Relaxed structures: Ge/Si0.375Ge0.53125Sn0.09375 on Ge(001)

Each layer is strained to the substrate's lattice, and an alloy is one quasirandom cell.

A superlattice of the two layers (Ge77Si15Sn4), relaxed in r2SCAN:
96
Lattice="7.9903 0 0 0 7.9903 0 0 0 33.8724" pbc="T T T"
Ge 4.012 4.037 0.702
Ge 7.978 4.014 0.703
Ge 4.011 7.933 0.675
Ge 7.979 7.959 0.692
Ge 2 3.998 2.1
Ge 5.994 4.026 2.13
Ge 2.004 7.978 2.087
Ge 5.991 7.951 2.115
Ge 2.004 1.991 3.502
Ge 5.989 1.99 3.498
Ge 1.998 5.991 3.519
Ge 5.996 5.992 3.563
Ge 0 1.992 4.914
Ge 3.997 1.994 4.925
Ge 0.012 5.991 4.947
Ge 3.986 5.992 4.946
Ge 0.004 0.004 6.344
Ge 3.992 0.003 6.349
Ge 0.004 3.985 6.343
Ge 3.992 3.989 6.348
Ge 1.995 0.004 7.761
Ge 5.996 0.002 7.756
Ge 1.997 3.99 7.762
Ge 5.995 3.993 7.757
Ge 1.995 1.996 9.174
Ge 5.995 1.997 9.171
Ge 1.995 5.995 9.173
Ge 5.995 5.994 9.17
Ge 0.001 2.001 10.586
Ge 3.993 1.995 10.576
Ge 3.996 6 10.583
Ge 7.988 5.996 10.592
Ge 3.994 0.009 12.002
Ge 7.989 0.009 12.004
Ge 0 3.994 12.003
Ge 3.992 3.993 11.98
Ge 1.996 0.008 13.419
Ge 5.99 0.02 13.418
Ge 2.009 3.999 13.405
Ge 5.978 3.987 13.398
Ge 2.003 2.013 14.831
Ge 5.982 2.016 14.85
Ge 2.007 5.99 14.82
Ge 5.979 5.988 14.788
Ge 0.006 2.032 16.246
Ge 4.012 6.017 16.233
Ge 7.969 5.973 16.185
Ge 3.982 1.992 16.279
Si 3.996 7.978 17.614
Ge 7.982 7.969 17.566
Ge 0.003 4.035 17.684
Ge 3.984 4.029 17.678
Ge 1.999 7.908 18.944
Si 1.997 4.113 19.027
Ge 5.986 7.988 18.97
Ge 5.983 4.014 19.124
Ge 6.006 1.935 20.452
Sn 1.974 2.009 20.451
Ge 1.999 6.014 20.483
Ge 5.974 6.073 20.48
Si 3.997 6.139 21.836
Ge 4.084 1.854 21.906
Ge 7.967 6.051 21.93
Ge 7.89 1.952 21.989
Sn 4.113 4.036 23.256
Ge 7.854 4.007 23.315
Si 3.98 7.953 23.344
Si 0.01 -0.001 23.385
Si 2.004 0.015 24.715
Ge 5.985 7.989 24.726
Sn 1.924 3.975 24.841
Si 6.057 3.984 24.857
Si 5.982 1.987 26.138
Si 2.024 1.842 26.21
Ge 6.012 5.991 26.167
Ge 1.994 6.143 26.239
Si 4.015 1.941 27.509
Ge 7.984 1.941 27.525
Si 4.032 6.038 27.534
Si 7.969 6.036 27.548
Ge 3.98 3.998 28.841
Ge 0.023 4.029 28.876
Si 4.046 7.979 28.879
Ge 7.947 7.946 28.959
Si 2.013 4.079 30.221
Ge 2.051 7.899 30.22
Ge 5.985 3.994 30.291
Ge 5.946 7.984 30.357
Sn 2.007 2.017 31.699
Ge 5.983 2.009 31.741
Ge 2.047 5.96 31.699
Ge 5.954 5.972 31.749
Ge 0.012 5.98 33.107
Si 3.993 5.969 33.138
Ge 4.075 2.005 33.227
Ge 7.911 1.996 33.209
